Relaxed structures: Al0.875Ga0.125P0.6875Sb0.3125/AlP0.9375Sb0.0625 on AlAs0.4375P0.5625(001)

Each layer is strained to the substrate's lattice, and an alloy is one quasirandom cell.

Bulk AlP0.9375Sb0.0625, strained in its (001) plane (AlP0.9375Sb0.0625), relaxed in r2SCAN+rVV10:
{"group": "P-4m2", "cell": {"a": 7.852, "c": 10.918}, "sites": [["Al", "4j", 0, 0.25, 0.1245], ["Al", "4j", 0, 0.2673, 0.6358], ["Al", "4k", 0.2511, 0.5, 0.3749], ["Al", "4k", 0.2526, 0.5, 0.8782], ["P", "1a", 0, 0, 0], ["P", "1b", 0.5, 0.5, 0], ["P", "1c", 0.5, 0.5, 0.5], ["P", "2g", 0, 0.5, 0.0002], ["P", "2g", 0, 0.5, 0.4994], ["P", "8l", 0.2527, 0.2533, 0.2464], ["Sb", "1d", 0, 0, 0.5]]}

A superlattice of the two layers (45 Al, 3 Ga, 38 P and 10 Sb atoms), relaxed in r2SCAN:
96
Lattice="7.8517 0 0 0 7.8517 0 0 0 33.7351" pbc="T T T"
Al 0 3.916 0.54
Al 3.908 3.942 0.579
Al 0.125 0.014 0.703
Al 3.777 7.849 0.734
P 1.927 0.034 2.236
Sb 5.898 0.019 2.229
Sb 1.93 3.903 2.229
Sb 5.904 3.891 2.215
Ga 1.846 6.017 3.68
Al 1.94 1.835 3.799
Al 6.083 5.878 3.824
Al 5.896 1.954 3.934
P 0.025 1.945 5.238
P 3.89 1.933 5.182
Sb 3.918 5.903 5.207
P 0.066 5.909 5.259
Al 0.005 0.013 6.619
Ga 3.895 3.772 6.646
Al 0.024 3.914 6.6
Al 3.919 0.156 6.69
P 1.959 0.049 7.984
P 5.888 0.049 7.974
P 1.961 3.878 7.988
P 5.88 3.882 7.976
Al 2.076 5.89 9.236
Al 5.755 5.91 9.257
Al 5.891 1.944 9.393
Al 1.961 1.962 9.377
P 0.019 1.909 10.707
P 3.907 1.943 10.742
P 3.898 5.933 10.724
Sb 0.004 5.911 10.776
Al 3.915 3.944 12.025
Al 7.839 3.723 12.139
Al 3.796 0.012 12.167
Al 0.139 0.178 12.285
P 1.984 0.083 13.736
Sb 5.873 0.061 13.74
Sb 1.975 3.878 13.739
Sb 5.856 3.86 13.749
Ga 1.848 6.033 15.138
Al 1.997 1.839 15.347
Al 6.087 5.891 15.297
Al 5.85 1.951 15.499
P 0.036 1.939 16.727
P 0.077 5.919 16.722
Sb 3.914 5.907 16.681
P 3.884 1.926 16.802
Al 0.015 0.007 18.11
Al 0.045 3.922 18.061
Al 3.892 3.814 18.196
Al 3.923 0.094 18.253
P 5.922 3.916 19.437
P 1.935 0.009 19.523
P 5.927 0.009 19.5
P 1.935 3.911 19.509
Al 5.911 1.976 20.819
Al 1.958 5.884 20.84
Al 5.898 5.875 20.812
Al 1.948 1.963 20.852
P 3.937 1.967 22.163
P 7.847 1.966 22.159
P 3.934 5.884 22.169
P 7.847 5.883 22.18
Al 3.931 0.001 23.515
Al 7.849 0.024 23.489
Al 3.929 3.924 23.52
Al 7.851 3.9 23.494
P 1.943 0.028 24.843
P 5.91 0.028 24.845
P 1.943 3.897 24.842
P 5.91 3.897 24.843
Al 1.826 5.885 26.124
Al 6.027 5.887 26.118
Al 1.955 1.967 26.245
Al 5.895 1.965 26.24
P 3.929 1.971 27.598
P 7.846 1.971 27.6
Sb 3.931 5.88 27.599
P 7.847 5.883 27.606
Al 7.847 0.011 28.946
Al 7.837 3.917 28.974
Al 3.926 0.136 29.063
Al 3.939 3.79 29.095
P 1.934 0.024 30.328
P 5.912 0.026 30.343
P 1.934 3.904 30.349
P 5.914 3.903 30.414
Al 5.906 1.927 31.744
Al 1.941 1.957 31.687
Al 1.958 5.898 31.652
Al 5.885 5.928 31.705
P 0.026 1.92 33.04
P 3.894 1.929 33.046
P 0.022 5.93 33.027
P 3.892 5.934 33.03
